Relaxed structures from a DFT study of cleavage through a sheet of Li on Co sites in the (0001) plane of Co (P63/mmc); 4.78 Li per nm² or 1 per 4 primitive cells of the plane, neutral cell, cut between atomic planes 1.98 Å apart

They can include metastable forms, forms that only their symmetry keeps from distorting, and reference structures, such as a clean host or a free molecule. Many lattices were held, and may come from another functional. Learned potentials proposed many of the starting structures, and made any amorphous part.

A slab (31 Co and 1 Li atoms, net moment 50.1 μB), relaxed in PBEsol with the first 8 atoms held:
32
Lattice="4.9146 0 0 2.4573 4.2562 0 0 0 26.4" pbc="T T F"
Co 1.229 0.709 12.203
Co 3.686 0.709 12.203
Co 2.458 2.837 12.203
Co 4.915 2.837 12.203
Co 2.458 1.418 14.188
Co 4.915 1.418 14.188
Co 3.686 3.546 14.188
Co 6.143 3.546 14.188
Co 2.458 1.418 6.293
Co 4.915 1.418 6.293
Co 3.686 3.546 6.294
Co 6.143 3.547 6.293
Co 1.229 0.709 8.221
Co 3.686 0.709 8.226
Co 2.457 2.837 8.221
Co 4.915 2.837 8.221
Co 2.458 1.418 10.233
Co 4.914 1.418 10.233
Co 3.686 3.546 10.235
Co 6.143 3.547 10.233
Co 3.686 0.709 16.149
Co 1.229 0.719 16.174
Co 2.448 2.832 16.174
Co 4.924 2.832 16.174
Co 3.686 3.546 18.104
Co 2.485 1.402 18.167
Co 4.887 1.402 18.167
Co 6.143 3.578 18.167
Co 1.229 0.72 20.027
Co 2.448 2.832 20.027
Co 4.924 2.832 20.027
Li 3.686 0.709 20.953

A periodic cell of the crystal with a sheet of the guest (Co31Li, net moment 48.9 μB), relaxed in PBEsol with its height free:
{"group": "P-6m2", "cell": {"a": 4.915, "c": 15.906}, "sites": [["Co", "1c", "1/3", "2/3", 0], ["Co", "2h", "1/3", "2/3", 0.2486], ["Co", "2i", "2/3", "1/3", 0.1243], ["Co", "2i", "2/3", "1/3", 0.3763], ["Co", "3j", 0.3338, 0.1669, 0], ["Co", "3k", 0.3285, 0.1643, 0.5], ["Co", "6n", 0.1665, 0.333, 0.1249], ["Co", "6n", 0.167, 0.334, 0.3735], ["Co", "6n", 0.3332, 0.1666, 0.2505], ["Li", "1d", "1/3", "2/3", 0.5]]}
